Computed properties of Y3TiO6 (P-62m)

The formula and the starting structure were drawn at random, so another structure may well be more stable.

Method
r2SCAN: meta-GGA DFT (VASP), gave the structure
PBEsol: plane-wave DFT (VASP), relaxed for itself
MACE-MPA-0: machine-learned potential, relaxed for itself

Computing times, on virtual CPUs of a shared Intel Xeon server
Method | k-points | One run
r2SCAN (VASP) | 6×6×8 | not given
r2SCAN (GPAW) | 6×6×8 | 7.3 min on 8 CPUs
PBEsol (VASP) | 6×6×8 | not given
HSE06 (VASP) | 3×3×5 | not given
MACE-MPA-0 | n/a | under 1 s on 1 CPU
One run is the wall time to compute the 10-atom cell from scratch, at fixed geometry with those k-points, plus any analysis of its bands, orbitals and charges, which differs between methods.

r2SCAN tends to overstate a metal's moments. The density of states is a broadened average over interpolated bands, and can be 20% or more from the value at the Fermi level itself. The spins were started parallel, and another order may lie lower.

Structure
The crystal is hexagonal (P-62m). Its primitive cell in extended XYZ format, in Å:
10
Lattice="3.4147 -5.9144 0 3.4147 5.9144 0 0 0 4.2363" pbc="T T T"
O 3.415 -1.971 2.118
O 2.468 -4.275 0
O 2.468 4.275 0
O 1.893 0 0
O 0 0 2.118
O 3.415 1.971 2.118
Ti 0 0 0
Y 2.183 -3.78 2.118
Y 2.183 3.78 2.118
Y 2.464 0 2.118

Properties
Property | Method and value
Formation energy (eV/atom) | r2SCAN gives −3.480, PBEsol gives −3.269, MACE-MPA-0 gives −3.405
Spin moment per atom (μB) | r2SCAN gives 0.09, PBEsol gives 0.08
Volume per atom (Å³) | r2SCAN gives 17.11, PBEsol gives 16.80, MACE-MPA-0 gives 17.62
Bulk modulus (GPa) | MACE-MPA-0 gives 87
Density of states at E_F (states/eV per atom) | r2SCAN gives 0.40, PBEsol gives 0.48

It has no band gap in r2SCAN, and the states at the Fermi level are mainly Ti d.

Stability
At 0 K, MACE-MPA-0 finds no imaginary vibration in a supercell of 80 atoms.